Hexagonal LaSb2As3 from first principles

The formula and the starting structure were drawn at random, so another structure may well be more stable.

Method
The geometry is from r2SCAN (VASP, 450 eV cutoff) under symmetry constraints. Values from PBE (VASP) and the machine-learned potential PET-OMAD-S follow a separate relaxation.

Computing times, on virtual CPUs of a shared server
Method | k-points | One run
r2SCAN (VASP) | 10×10×3 | not given
r2SCAN (GPAW) | 10×10×3 | 8 min on 2 CPUs
PBE (VASP) | 10×10×3 | not given
r2SCAN+D3(BJ) (GPAW) | 10×10×3 | 8 min on 2 CPUs
PET-OMAD-S | n/a | under 1 s on 1 CPU
One run is the wall time to compute the 6-atom cell from scratch, at fixed geometry with those k-points, plus any analysis of its bands, orbitals and charges, which differs between methods.

The density of states is a broadened average over interpolated bands, and can be 20% or more from the value at the Fermi level itself.

Structure
The crystal is hexagonal (P-6m2). Its primitive cell in extended XYZ format, in Å:
6
Lattice="2.0702 0 3.5857 -4.1404 0 0 0 -10.6933 0" pbc="T T T"
As -2.07 -7.282 1.195
As 0 0 0
As -2.07 -3.412 1.195
Sb 0 -1.755 2.39
Sb 0 -8.938 2.39
La 0 -5.347 2.39

Stability
At 0 K, PBE finds it unstable, with imaginary vibration at the zone centre (down to 28i cm⁻¹), though local-orbital LDA in the program CP2K finds no imaginary vibration at the zone centre.

Properties
Formation energy (eV/atom): r2SCAN gives −0.385, PBE gives −0.334, PET-OMAD-S gives −0.344
Volume per atom (Å³): r2SCAN gives 26.46, PBE gives 26.85, PET-OMAD-S gives 25.85
Bulk modulus (GPa): PBE gives 60, PET-OMAD-S gives 64
Density of states at E_F (states/eV per atom): r2SCAN gives 0.29, PBE gives 0.34
Shear modulus (GPa): PBE gives 30, PET-OMAD-S gives 25
Debye temperature from elasticity (K): PBE gives 241, PET-OMAD-S gives 222
Highest phonon at Γ (cm⁻¹): PBE gives 169, PET-OMAD-S gives 178

It has no band gap in r2SCAN. With 13×13×5 k-points in place of 10×10×3, r2SCAN gives a density of states at E_F of 0.32 states/eV per atom.